Relaxed structures from a DFT study of the (413) twin boundary in C11b MoSi2

They can include metastable forms and reference structures, such as a clean host or a free molecule. Learned potentials proposed many of the starting structures, and made any amorphous part.

One form of the boundary (32 Mo and 64 Si atoms), relaxed in r2SCAN:
96
Lattice="4.5174 0 0 -1.156 11.92 0 0 0 24.2212" pbc="T T T"
Si 4.051 1.496 0.63
Si 0.629 5.423 0.614
Mo 1.768 9.412 0.621
Mo 1.776 0.407 1.364
Si 2.92 4.369 1.368
Si -0.489 8.342 1.398
Mo 0.641 3.313 2.095
Si 1.789 7.248 2.058
Si 2.875 11.242 2.092
Si 2.88 2.245 2.878
Mo -0.473 6.196 2.863
Si 0.656 10.178 2.87
Si 1.75 5.114 3.618
Mo 2.946 9.062 3.571
Si 0.56 1.228 3.657
Mo 2.836 0.069 4.254
Si 0.729 7.975 4.274
Si 4.072 3.944 4.454
Mo 1.761 3.017 5.041
Si 2.89 6.919 5.012
Si -0.672 11.016 4.969
Mo 0.662 5.982 5.887
Si -0.476 8.839 6.121
Si 1.615 0.818 6.273
Si 1.616 10.357 6.304
Si 2.861 4.736 6.45
Mo 3.847 1.837 6.831
Si 1.532 2.943 7.591
Si 2.559 7.001 7.58
Mo -0.7 10.892 7.605
Si 2.748 0.034 8.306
Mo 0.359 7.956 8.316
Si 3.927 3.944 8.372
Si 0.456 1.1 9.033
Mo 1.611 5.062 8.995
Si 2.65 9.071 9.013
Si 3.862 6.156 9.687
Si 0.433 10.098 9.715
Mo 2.729 2.196 9.772
Si 1.564 7.228 10.495
Mo 2.696 11.207 10.519
Si 0.486 3.246 10.557
Si 2.716 4.343 11.233
Mo -0.688 8.295 11.237
Si 1.612 0.331 11.273
Si 3.839 1.416 11.997
Mo 0.465 5.404 11.974
Si 1.587 9.377 11.995
Mo 1.594 2.508 12.732
Si 2.732 6.497 12.725
Si -0.69 10.424 12.741
Si 3.851 3.578 13.509
Si 0.441 7.551 13.479
Mo 1.586 11.513 13.475
Si 0.487 0.678 14.203
Si 1.572 4.672 14.169
Mo 2.72 8.607 14.206
Si 2.705 1.742 14.98
Mo 3.834 5.724 14.974
Si 0.481 9.675 14.988
Mo 0.415 2.858 15.681
Si 1.612 6.806 15.729
Si 2.801 10.692 15.768
Si 2.633 3.945 16.384
Mo 0.525 11.851 16.364
Si -0.71 7.976 16.564
Si 4.033 0.904 17.08
Si 0.471 5.001 17.123
Mo 1.601 8.903 17.152
Mo 2.699 5.938 17.997
Si 3.838 3.081 18.231
Si 1.746 1.563 18.415
Si 1.747 11.102 18.384
Si 0.5 7.185 18.561
Mo -0.486 10.083 18.942
Mo 4.061 1.028 19.715
Si 0.802 4.919 19.691
Si 1.829 8.977 19.702
Mo 3.002 3.964 20.427
Si 0.614 11.886 20.417
Si -0.565 7.976 20.483
Si 0.712 2.849 21.123
Mo 1.751 6.858 21.105
Si 2.905 10.82 21.144
Si 2.929 1.822 21.826
Si -0.5 5.764 21.798
Mo 0.632 9.724 21.883
Mo 0.666 0.713 22.63
Si 1.797 4.692 22.606
Si 2.876 8.674 22.668
Mo 4.049 3.625 23.348
Si 0.646 7.577 23.343
Si 1.749 11.589 23.384
Si 1.775 2.543 24.106
Mo 2.897 6.516 24.084
Si -0.478 10.504 24.107

One form of the boundary (32 Mo and 64 Si atoms), relaxed in r2SCAN:
96
Lattice="4.5174 0 0 -1.156 11.92 0 0 0 24.6892" pbc="T T T"
Mo 1.183 10.347 0.334
Si 3.456 2.396 0.362
Si 0.021 6.353 0.371
Mo 1.195 1.319 1.088
Si 2.303 5.311 1.131
Si 3.428 9.27 1.089
Si 1.176 8.199 1.827
Si 3.432 0.262 1.872
Mo 0.034 4.223 1.878
Si 0.043 11.119 2.519
Si 2.291 3.16 2.6
Mo 3.43 7.136 2.556
Mo 2.302 10.031 3.273
Si 0.046 1.986 3.374
Si 1.132 6.039 3.39
Mo 2.244 0.98 4.095
Si 0.058 8.983 4.08
Si 3.382 5.078 4.212
Si 2.332 7.834 4.684
Mo 1.094 3.842 4.751
Si -0.775 11.331 4.88
Si 3.322 2.885 5.374
Mo 0.07 6.977 5.554
Si 1.509 10.9 5.683
Mo 4.347 1.02 6.703
Si 1.367 5.089 6.802
Si 2.108 8.626 6.88
Mo -0.108 9.869 7.446
Si 2.128 1.984 7.461
Si 3.351 6.11 7.61
Si -0.107 3.08 8.218
Si 2.138 11.055 8.171
Mo 1.037 7.046 8.423
Si 1.035 0.14 8.866
Mo 2.189 4.153 8.975
Si 3.307 8.139 9.056
Mo 3.314 1.247 9.698
Si 1.032 9.227 9.707
Si -0.077 5.226 9.765
Si 1.066 2.31 10.435
Si 2.184 6.302 10.528
Mo 3.305 10.288 10.451
Si 3.308 3.377 11.21
Si 1.044 11.358 11.196
Mo -0.067 7.377 11.269
Si 4.432 0.492 11.928
Mo 1.071 4.46 11.95
Si 2.202 8.458 11.99
Mo 2.178 1.573 12.679
Si 3.34 5.567 12.715
Si -0.094 9.524 12.707
Si -0.067 2.65 13.433
Mo 2.167 10.601 13.432
Si 1.058 6.609 13.475
Si 2.185 3.721 14.172
Mo 3.328 7.697 14.223
Si -0.071 11.658 14.217
Si 3.318 0.801 14.864
Mo -0.069 4.784 14.9
Si 1.071 8.76 14.944
Mo 1.06 1.889 15.618
Si 2.229 5.881 15.735
Si 3.315 9.934 15.718
Si 3.303 2.937 16.425
Mo 1.117 10.94 16.44
Si -0.02 6.842 16.557
Si 1.03 4.086 17.028
Mo 2.268 8.078 17.095
Si 4.137 0.589 17.224
Si 0.04 9.035 17.719
Mo 3.292 4.943 17.898
Si 1.852 1.02 18.028
Mo -0.986 10.9 19.048
Si 1.994 6.831 19.146
Si 1.253 3.294 19.225
Mo 3.47 2.051 19.791
Si 1.233 9.936 19.806
Si 0.011 5.81 19.954
Si 1.223 0.865 20.516
Si 3.469 8.84 20.562
Mo 2.325 4.874 20.768
Si 2.327 11.78 21.211
Mo 1.173 7.767 21.32
Si 0.054 3.781 21.4
Mo 0.047 10.673 22.043
Si 2.33 2.693 22.051
Si 3.439 6.694 22.109
Mo 0.056 1.632 22.796
Si 2.296 9.61 22.779
Si 1.177 5.618 22.873
Si 2.318 0.562 23.541
Mo 3.429 4.543 23.614
Si 0.054 8.543 23.554
Si 1.159 3.462 24.335
Mo 2.291 7.46 24.295
Si -1.071 11.428 24.273

One form of the boundary (64 Mo and 128 Si atoms), relaxed in r2SCAN:
192
Lattice="9.0347 0 0 -1.156 11.92 0 0 0 24.5416" pbc="T T T"
Si -0.551 6.909 0.342
Si 3.986 6.904 0.335
Si 2.877 2.968 0.4
Si 7.401 2.973 0.397
Mo 0.604 10.884 0.393
Mo 5.122 10.895 0.388
Si 1.733 5.843 1.095
Si 6.254 5.848 1.094
Si 2.854 9.805 1.089
Si 7.366 9.809 1.101
Mo 0.616 1.892 1.178
Mo 5.14 1.889 1.161
Si 0.607 8.715 1.809
Si 5.137 8.721 1.81
Si 2.866 0.799 1.876
Si 7.387 0.831 1.923
Mo 3.98 4.79 1.852
Mo 8.499 4.785 1.892
Mo 2.86 7.666 2.52
Mo 7.368 7.667 2.523
Si 6.248 3.707 2.648
Si -0.511 11.62 2.628
Si 4.037 11.61 2.572
Si 1.701 3.714 2.692
Si 3.956 2.69 3.29
Mo 1.738 10.517 3.296
Mo 6.255 10.538 3.33
Si 0.577 6.628 3.353
Si 5.096 6.601 3.352
Si 8.509 2.71 3.471
Si 2.788 5.607 4.022
Si -0.551 9.428 4.024
Si 3.979 9.393 4.035
Mo 1.745 1.536 4.085
Si 7.275 5.624 4.139
Mo 6.24 1.572 4.165
Si 4.056 0.32 4.567
Si 8.529 0.508 4.651
Mo 5.016 4.444 4.809
Si 1.687 8.429 4.791
Si 6.212 8.403 4.828
Mo 0.519 4.6 4.903
Mo 4.016 7.325 5.503
Mo -0.512 7.368 5.469
Si 3.989 2.426 5.71
Si 7.244 3.575 5.736
Si 1.303 11.078 5.848
Si 5.867 11.03 5.856
Si 1.474 2.783 6.298
Si 2.762 4.966 6.361
Mo 4.985 0.369 6.827
Mo 0.507 0.431 6.868
Si 7.245 1.473 6.977
Si 2.6 8.519 6.998
Si 7.14 8.522 7.039
Si 5.096 4.539 7.29
Si 8.378 5.397 7.282
Si 2.791 1.193 7.582
Mo 0.418 9.439 7.586
Mo 4.938 9.428 7.584
Mo 1.597 6.509 8.062
Mo 6.195 6.567 8.213
Si 2.704 10.54 8.231
Si 7.208 10.591 8.217
Si 5.086 2.34 8.276
Si 0.377 2.461 8.373
Mo 2.767 3.571 8.79
Mo 7.231 3.614 8.815
Si -0.602 7.54 8.91
Si 3.917 7.498 8.867
Si 0.438 11.5 9.039
Si 5.006 11.54 8.988
Si 0.511 4.701 9.509
Si 4.97 4.772 9.692
Si 1.614 8.642 9.662
Si 6.125 8.666 9.696
Mo 3.9 0.708 9.75
Mo 8.415 0.696 9.776
Si 2.716 5.748 10.284
Si 7.278 5.746 10.349
Si 1.65 1.778 10.424
Si 6.181 1.771 10.433
Mo -0.649 9.722 10.489
Mo 3.867 9.722 10.472
Si 3.877 2.855 11.111
Si 8.384 2.878 11.111
Mo 0.505 6.808 11.135
Mo 5.011 6.824 11.158
Si 1.618 10.774 11.224
Si 6.142 10.778 11.229
Mo 1.639 3.937 11.82
Mo 6.154 3.938 11.836
Si 2.769 7.886 11.895
Si 7.291 7.891 11.922
Si 3.861 11.85 11.93
Si -0.665 11.866 11.93
Si 3.893 5.016 12.606
Si 8.43 5.011 12.613
Mo 2.757 1.025 12.659
Mo 7.274 1.036 12.664
Si 0.477 8.947 12.668
Si 5.002 8.952 12.671
Si 0.513 2.111 13.372
Si 5.025 2.115 13.36
Si 1.625 6.072 13.365
Si 6.145 6.077 13.366
Mo 2.739 10.031 13.432
Mo 7.263 10.028 13.449
Si 2.742 3.199 14.08
Si 7.271 3.205 14.08
Mo 3.898 7.13 14.123
Si 5.013 11.122 14.147
Mo -0.62 7.135 14.162
Si 0.491 11.089 14.194
Si 3.842 0.31 14.843
Mo 0.511 4.253 14.794
Mo 5.019 4.254 14.79
Si 8.389 0.3 14.898
Si 1.631 8.213 14.919
Si 6.178 8.206 14.963
Mo 1.624 1.382 15.6
Mo 6.141 1.403 15.567
Si 2.783 5.319 15.623
Si 7.301 5.293 15.624
Si 3.922 9.23 15.561
Si -0.63 9.21 15.742
Si 3.9 2.527 16.306
Si 8.43 2.492 16.294
Si 5.091 6.313 16.292
Si 0.604 6.296 16.41
Mo 1.639 10.348 16.436
Mo 6.134 10.384 16.356
Si 3.823 11.6 16.838
Si -0.65 11.412 16.922
Si 1.666 3.517 17.099
Si 6.192 3.491 17.061
Mo 2.862 7.476 17.08
Mo 7.36 7.32 17.174
Mo 8.39 4.552 17.74
Mo 3.863 4.595 17.773
Si 0.635 8.345 18.006
Si 3.89 9.494 17.981
Si 6.576 0.843 18.119
Si 2.012 0.89 18.127
Si 5.117 6.954 18.632
Si 6.404 9.137 18.569
Mo 7.371 11.489 19.139
Mo 2.894 11.551 19.098
Si 0.634 10.447 19.248
Si 0.738 3.398 19.31
Si 5.279 3.401 19.269
Si -0.499 6.523 19.552
Si 2.782 7.381 19.561
Mo 2.941 2.492 19.855
Mo 7.461 2.481 19.857
Si 5.088 10.727 19.853
Mo 6.281 5.411 20.333
Si 0.671 1.329 20.488
Si 5.175 1.38 20.501
Mo 1.684 5.353 20.484
Si 2.793 9.58 20.546
Si 7.501 9.46 20.644
Si 3.962 4.422 21.138
Mo 0.647 8.306 21.086
Mo 5.112 8.349 21.061
Si 8.481 4.38 21.181
Si 2.873 0.38 21.259
Si 7.441 0.42 21.31
Si 7.368 7.219 21.78
Si 6.265 3.278 21.933
Si 1.754 3.254 21.967
Si 2.909 7.148 21.963
Mo -0.536 11.224 22.047
Mo 3.979 11.212 22.021
Si 0.601 6.174 22.62
Si 5.163 6.172 22.555
Mo 4.012 2.198 22.743
Si 1.698 10.15 22.704
Si 6.228 10.142 22.695
Mo 8.528 2.198 22.76
Mo 2.868 5.096 23.428
Mo 7.373 5.112 23.406
Si -0.505 9.042 23.382
Si 4.002 9.065 23.382
Si 1.736 1.142 23.5
Si 6.26 1.146 23.495
Mo 1.725 7.982 24.107
Mo 6.24 7.983 24.091
Si 4.018 0.07 24.201
Si 8.544 0.054 24.201
Si 0.588 4.029 24.192
Si 5.11 4.034 24.166

One form of the boundary (32 Mo and 64 Si atoms), relaxed in r2SCAN:
96
Lattice="4.5174 0 0 -1.156 11.92 0 0 0 24.8467" pbc="T T T"
Si 3.595 2.083 0.44
Si 0.148 6.053 0.386
Mo 1.315 10.057 0.448
Si 2.416 4.982 1.15
Mo 1.339 1.018 1.174
Si 3.556 9.006 1.188
Si 1.288 7.885 1.824
Mo 0.158 3.938 1.88
Si 2.457 11.825 1.976
Mo 3.485 6.829 2.504
Si 2.417 2.901 2.679
Si 0.213 10.752 2.81
Si 1.205 5.812 3.296
Si 0.219 1.77 3.41
Mo 2.464 9.618 3.414
Si 0.212 8.397 3.974
Mo 2.503 0.738 4.098
Si 3.48 5.083 4.406
Mo 1.133 3.705 4.894
Si -0.986 11.298 5.073
Si 3.37 2.795 5.284
Mo 2.095 7.03 5.407
Si -0.271 8.079 6.265
Si 1.961 0.259 6.434
Si 2.02 9.28 6.622
Si 1.104 5.189 6.895
Mo 4.243 1.289 6.993
Si 1.948 2.67 7.309
Si 3.181 6.238 7.602
Mo -0.247 10.258 7.623
Mo 0.898 7.305 8.36
Si 2.034 11.328 8.385
Si -0.259 3.307 8.499
Si 0.923 0.502 9.145
Mo 2.041 4.455 9.149
Si 3.165 8.427 9.082
Si 0.897 9.502 9.825
Mo 3.195 1.528 9.932
Si -0.212 5.545 9.854
Si 0.949 2.61 10.635
Si 2.039 6.612 10.611
Mo 3.171 10.565 10.602
Mo -0.211 7.692 11.328
Si 3.183 3.677 11.364
Si 0.915 11.633 11.388
Si 4.3 0.793 12.113
Mo 0.934 4.78 12.057
Si 2.057 8.762 12.118
Si 3.213 5.867 12.809
Mo 2.046 1.863 12.871
Si -0.234 9.837 12.864
Si -0.195 2.914 13.612
Si 0.945 6.938 13.573
Mo 2.022 10.902 13.597
Si 2.073 4.035 14.247
Mo 3.203 7.982 14.303
Si 0.905 0.095 14.399
Mo -0.123 5.091 14.927
Si 0.944 9.02 15.102
Si 3.148 1.168 15.233
Si 2.156 6.108 15.719
Mo 0.898 2.302 15.837
Si 3.143 10.15 15.834
Si 3.15 3.523 16.397
Mo 0.858 11.182 16.522
Si -0.118 6.837 16.83
Mo 2.228 8.215 17.318
Si 4.347 0.622 17.496
Si -0.008 9.125 17.707
Mo 1.266 4.89 17.83
Si 3.632 3.841 18.688
Si 1.4 11.661 18.857
Si 1.342 2.64 19.045
Si 2.258 6.731 19.318
Mo -0.882 10.631 19.416
Si 1.413 9.25 19.732
Mo 3.608 1.662 20.046
Si 0.18 5.682 20.025
Si 1.327 0.592 20.808
Mo 2.463 4.615 20.783
Si 3.62 8.613 20.923
Si 0.197 3.493 21.505
Mo 1.32 7.465 21.572
Si 2.438 11.418 21.568
Si 2.464 2.418 22.249
Si 3.573 6.375 22.277
Mo 0.166 10.392 22.355
Mo 0.191 1.355 23.025
Si 1.322 5.309 23.034
Si 2.413 9.31 23.058
Si 2.447 0.287 23.811
Mo 3.572 4.228 23.751
Si 0.179 8.243 23.787
Si 1.304 3.158 24.541
Mo 2.428 7.14 24.481
Si -0.939 11.127 24.536

One form of the boundary (66 Mo and 132 Si atoms), relaxed in r2SCAN:
198
Lattice="9.0347 0 0 3.3614 11.92 0 0 0 25.2822" pbc="T T T"
Si 9.648 6.42 0.332
Si 4.03 2.483 0.397
Si 8.536 2.48 0.393
Si 5.13 6.419 0.36
Mo 6.281 10.405 0.421
Mo 10.793 10.401 0.386
Mo 1.765 1.403 1.126
Mo 6.281 1.405 1.144
Si 2.891 5.372 1.137
Si 7.402 5.365 1.113
Si 4.022 9.317 1.107
Si 8.535 9.318 1.094
Si 6.277 8.237 1.833
Si 10.813 8.228 1.827
Si 3.999 0.348 1.876
Si 8.539 0.286 1.929
Mo 5.134 4.297 1.895
Mo 9.647 4.313 1.876
Mo 4.022 7.162 2.602
Mo 8.536 7.166 2.571
Si 9.704 11.148 2.596
Si 2.881 3.224 2.665
Si 7.356 3.216 2.697
Si 5.122 11.187 2.681
Si 9.605 2.192 3.16
Mo 2.894 10.004 3.28
Mo 7.435 10.054 3.304
Si 5.153 2.223 3.431
Si 6.244 6.093 3.386
Si 10.76 6.137 3.412
Si 9.684 8.984 3.987
Mo 7.405 1.02 4.115
Mo 2.874 1.083 4.114
Si 8.489 5.069 4.098
Si 5.131 9.024 4.074
Si 3.943 5.087 4.215
Si 5.095 0.101 4.533
Si 7.431 7.913 4.675
Si 2.912 7.955 4.737
Mo 1.663 4.034 4.815
Mo 6.181 3.992 4.913
Si 0.74 1.665 5.341
Mo 5.198 6.941 5.547
Mo 9.639 7.104 5.641
Si 11.766 10.798 5.581
Si 3.915 2.777 5.664
Si 6.967 10.547 5.662
Si 8.354 3.456 6.089
Si 4.996 11.649 6.415
Si 9.552 11.822 6.599
Mo 3.838 4.846 7.03
Si 5.718 8.986 6.972
Si 10.506 9.16 7.003
Mo 3.859 0.727 7.13
Si 10.309 4.974 7.087
Si 6.372 5.059 7.112
Si 2.908 7.083 7.063
Si 7.414 7.245 7.072
Mo 8.356 0.903 7.173
Si 6.083 2.354 7.194
Mo 8.273 9.866 7.802
Si 1.632 1.902 7.944
Mo 3.725 9.998 7.958
Si 8.335 3.11 8.501
Mo 9.527 7.018 8.548
Si 3.91 2.844 8.557
Mo 5.009 7.041 8.583
Si 6.05 10.974 8.661
Si 10.573 11.021 8.704
Si 4.992 0.112 9.322
Mo 6.068 4.049 9.287
Mo 1.612 4.056 9.344
Si 2.707 8.075 9.348
Si 0.452 0.14 9.366
Si 7.249 8.046 9.376
Si 3.843 5.189 9.931
Si 8.384 5.184 9.969
Si 9.479 9.127 10.044
Mo 2.746 1.17 10.099
Mo 7.271 1.188 10.137
Si 4.961 9.139 10.058
Si 6.105 6.209 10.738
Si 10.634 6.229 10.722
Si 5.017 2.261 10.778
Si 9.513 2.292 10.781
Mo 7.238 10.207 10.814
Mo 11.747 10.206 10.839
Si 2.743 3.344 11.512
Si 7.237 3.352 11.51
Mo 3.864 7.312 11.529
Mo 8.382 7.31 11.543
Si 4.981 11.283 11.589
Si 9.497 11.297 11.562
Si 3.856 0.426 12.304
Si 8.368 0.452 12.286
Mo 4.995 4.419 12.259
Mo 9.51 4.432 12.255
Si 6.138 8.372 12.301
Si 10.648 8.375 12.281
Mo 1.603 1.519 13.027
Si 2.748 5.5 12.974
Si 7.266 5.501 13.001
Si 3.861 9.44 13.034
Si 8.366 9.437 13.038
Mo 6.115 1.515 13.062
Si 3.861 2.602 13.735
Si 8.374 2.603 13.748
Si 9.505 6.548 13.778
Si 4.994 6.555 13.754
Mo 6.115 10.515 13.785
Mo 10.631 10.517 13.767
Si 1.583 3.692 14.469
Si 6.119 3.683 14.474
Mo 2.749 7.607 14.517
Mo 7.262 7.623 14.537
Si 8.397 11.572 14.517
Si 3.857 11.634 14.57
Si 2.692 0.772 15.237
Mo 3.86 4.754 15.212
Mo 8.374 4.758 15.243
Si 7.275 0.733 15.322
Si 5.041 8.704 15.338
Si 9.515 8.696 15.307
Si 2.791 9.728 15.801
Mo 4.962 1.866 15.945
Mo 9.502 1.916 15.921
Si 6.152 5.827 16.027
Si 1.636 5.783 16.053
Si 7.243 9.697 16.072
Si 2.712 2.936 16.628
Si 7.265 2.896 16.715
Si 3.907 6.851 16.739
Mo 9.522 10.837 16.755
Mo 4.991 10.9 16.756
Si 8.454 6.833 16.856
Si 7.301 11.819 17.174
Si 4.965 4.007 17.316
Si 9.484 3.965 17.378
Mo 10.733 7.886 17.456
Mo 6.215 7.928 17.554
Si 11.656 10.255 17.982
Si 0.63 1.122 18.222
Mo 7.198 4.979 18.189
Si 5.429 1.373 18.303
Mo 2.758 4.816 18.282
Si 8.481 9.143 18.305
Si 4.042 8.464 18.73
Si 7.4 0.271 19.056
Si 2.845 0.098 19.24
Si 1.89 2.76 19.644
Si 6.678 2.934 19.614
Si 4.982 4.675 19.713
Si 9.488 4.837 19.704
Si 2.087 6.946 19.728
Mo 8.558 7.074 19.671
Si 6.024 6.861 19.753
Si 6.313 9.566 19.835
Mo 4.04 11.017 19.815
Mo 8.537 11.193 19.771
Mo 4.123 2.055 20.443
Mo 8.671 1.922 20.6
Si 10.764 10.018 20.585
Si 4.061 8.81 21.142
Mo 2.869 4.902 21.189
Mo 7.387 4.879 21.224
Si 8.486 9.076 21.198
Si 1.823 0.899 21.345
Si 6.346 0.946 21.302
Mo 6.328 7.871 21.928
Si 9.689 3.845 21.989
Si 5.147 3.874 22.017
Mo 10.784 7.864 21.985
Si 7.404 11.808 21.963
Si 11.944 11.78 22.007
Si 4.012 6.736 22.61
Si 8.553 6.731 22.572
Si 2.917 2.793 22.685
Si 7.436 2.782 22.699
Mo 9.65 10.75 22.74
Mo 5.125 10.732 22.778
Si 1.762 5.691 23.363
Si 6.291 5.711 23.379
Si 2.884 9.628 23.422
Si 7.379 9.659 23.419
Mo 0.649 1.714 23.48
Mo 5.158 1.713 23.455
Si 2.9 0.623 24.203
Si 7.415 0.637 24.231
Mo 4.014 4.61 24.184
Mo 8.532 4.608 24.17
Si 5.159 8.568 24.151
Si 9.654 8.576 24.153
Si 1.748 3.545 24.922
Si 6.259 3.548 24.942
Mo 2.886 7.488 24.896
Mo 7.401 7.501 24.9
Si 4.029 11.468 24.927
Si 8.54 11.494 24.946

The cleaved cell (32 Mo and 64 Si atoms, net moment 0.8 μB), relaxed in r2SCAN:
96
Lattice="4.5174 0 0 -1.156 11.92 0 0 0 37.2212" pbc="T T F"
Mo 3.857 1.822 6.776
Si 1.53 9.875 6.755
Si 1.588 2.855 7.369
Mo -0.708 10.936 7.428
Si 2.684 6.972 7.475
Si 2.712 0.083 8.115
Si 3.859 3.938 8.128
Mo 0.471 7.992 8.149
Si 0.482 1.107 8.835
Mo 1.645 5.048 8.839
Si 2.756 9.098 8.79
Si 3.917 6.13 9.488
Si 0.474 10.128 9.545
Mo 2.74 2.182 9.645
Si 0.496 3.256 10.34
Si 1.619 7.242 10.276
Mo 2.732 11.215 10.342
Si 2.739 4.351 11.025
Si 1.635 0.347 11.089
Mo -0.636 8.309 11.067
Si 3.872 1.431 11.817
Mo 0.496 5.409 11.8
Si 1.632 9.377 11.801
Si 2.77 6.501 12.525
Mo 1.619 2.516 12.577
Si -0.648 10.432 12.551
Si 3.885 3.59 13.316
Si 0.484 7.555 13.279
Mo 1.625 11.519 13.296
Si 0.525 0.679 14.015
Si 1.61 4.683 13.977
Mo 2.76 8.61 14.025
Si 2.747 1.745 14.792
Mo 3.873 5.729 14.79
Si 0.517 9.674 14.794
Mo 0.466 2.858 15.533
Si 1.649 6.814 15.533
Si 2.836 10.694 15.568
Si 2.683 3.967 16.195
Mo 0.558 11.848 16.176
Si -0.675 7.985 16.373
Si 4.061 0.891 16.885
Si 0.513 5.019 16.928
Mo 1.633 8.91 16.964
Mo 2.735 5.949 17.807
Si 3.904 3.078 18.037
Si 1.749 1.564 18.207
Si 1.769 11.097 18.189
Si 0.532 7.192 18.365
Mo -0.461 10.061 18.741
Mo 4.074 1.011 19.511
Si 0.817 4.917 19.486
Si 1.854 8.97 19.516
Mo 3.022 3.947 20.209
Si 0.629 11.872 20.217
Si -0.544 7.961 20.291
Si 0.727 2.835 20.923
Mo 1.77 6.846 20.901
Si 2.926 10.807 20.95
Si 2.945 1.805 21.625
Si -0.482 5.75 21.596
Mo 0.652 9.716 21.685
Mo 0.684 0.702 22.429
Si 1.814 4.678 22.403
Si 2.896 8.668 22.472
Mo 4.067 3.607 23.137
Si 0.663 7.568 23.145
Si 1.769 11.571 23.187
Si 1.794 2.522 23.908
Mo 2.912 6.503 23.866
Si -0.465 10.505 23.925
Si 0.642 5.412 24.626
Mo 1.783 9.402 24.646
Si 4.071 1.472 24.659
Mo 1.805 0.386 25.388
Si 2.93 4.335 25.369
Si -0.481 8.348 25.397
Mo 0.656 3.296 26.109
Si 1.8 7.233 26.061
Si 2.901 11.243 26.188
Mo -0.488 6.189 26.825
Si 2.919 2.211 26.934
Si 0.679 10.183 26.928
Si 1.751 5.096 27.616
Mo 2.937 9.048 27.586
Si 0.677 1.156 27.671
Si 0.684 7.941 28.201
Mo 2.917 0.088 28.329
Si 4.035 4.086 28.428
Mo 1.752 3.026 29.044
Si 2.838 6.938 29.042
Si -0.54 10.919 29.08
Si 3.982 1.921 29.728
Mo 0.542 5.94 29.76
Si -0.467 8.671 30.14
Si 2.769 4.875 30.466

The cleaved cell (32 Mo and 64 Si atoms, net moment 0.3 μB), relaxed in r2SCAN:
96
Lattice="4.5174 0 0 -1.156 11.92 0 0 0 37.2212" pbc="T T F"
Si -0.605 8.855 6.327
Si 1.545 9.813 7.093
Mo 3.875 1.833 7.198
Si 1.622 2.844 7.815
Mo -0.678 10.87 7.876
Si 2.681 6.973 7.973
Si 2.729 0.069 8.506
Si 3.883 3.917 8.569
Mo 0.458 7.984 8.572
Si 0.485 1.099 9.269
Mo 1.662 5.043 9.284
Si 2.73 9.11 9.287
Si -0.588 6.114 9.952
Si 0.461 10.128 9.997
Mo 2.747 2.178 10.081
Si 1.631 7.225 10.748
Si 0.505 3.239 10.787
Mo 2.724 11.21 10.79
Si 1.635 0.345 11.531
Si 2.747 4.334 11.476
Mo -0.629 8.298 11.509
Mo 0.506 5.399 12.243
Si 3.871 1.421 12.262
Si 1.633 9.375 12.258
Mo 1.621 2.509 13.019
Si 2.778 6.491 12.983
Si -0.649 10.429 12.999
Si 0.486 7.55 13.732
Mo 1.624 11.513 13.742
Si 3.888 3.58 13.766
Si 1.612 4.674 14.429
Si 0.524 0.676 14.463
Mo 2.762 8.605 14.472
Si 2.745 1.74 15.24
Mo 3.876 5.723 15.237
Si 0.518 9.671 15.244
Mo 0.464 2.855 15.974
Si 1.65 6.81 15.987
Si 2.836 10.69 16.02
Si 2.68 3.96 16.645
Mo 0.557 11.846 16.624
Si -0.676 7.982 16.825
Si 4.06 0.891 17.334
Si 0.512 5.014 17.381
Mo 1.632 8.909 17.414
Mo 2.734 5.946 18.256
Si 3.895 3.079 18.489
Si 1.767 11.099 18.64
Si 1.751 1.561 18.658
Si 0.531 7.192 18.82
Mo -0.463 10.063 19.189
Si 0.815 4.923 19.943
Mo 4.074 1.014 19.959
Si 1.85 8.973 19.969
Mo 3.02 3.954 20.661
Si -0.547 7.968 20.745
Si 0.628 11.873 20.668
Si 0.726 2.841 21.375
Mo 1.765 6.853 21.351
Si 2.922 10.81 21.4
Si 2.943 1.81 22.073
Si -0.487 5.76 22.053
Mo 0.648 9.721 22.137
Mo 0.681 0.704 22.874
Si 1.811 4.688 22.855
Si 2.889 8.673 22.931
Mo 4.066 3.615 23.583
Si 0.655 7.578 23.604
Si 1.767 11.573 23.635
Si 1.795 2.528 24.347
Mo 2.904 6.516 24.318
Si -0.468 10.501 24.379
Si 4.068 1.482 25.098
Si 0.643 5.43 25.076
Mo 1.776 9.411 25.108
Mo 1.799 0.401 25.825
Si 2.925 4.361 25.815
Si -0.496 8.351 25.879
Mo 0.66 3.302 26.542
Si 1.781 7.26 26.563
Si 2.895 11.257 26.614
Si 2.917 2.219 27.35
Mo -0.485 6.19 27.267
Si 0.676 10.141 27.402
Si 0.68 1.176 28.09
Si 1.767 5.112 28.065
Mo 2.915 9.067 28.061
Mo 2.902 0.083 28.744
Si 4.047 4.075 28.822
Si 0.603 7.954 28.804
Si -0.553 10.99 29.412
Mo 1.762 3.018 29.466
Si 2.893 6.928 29.474
Si 3.972 1.935 30.155
Mo 0.583 5.859 30.199
Si 2.883 4.825 30.894
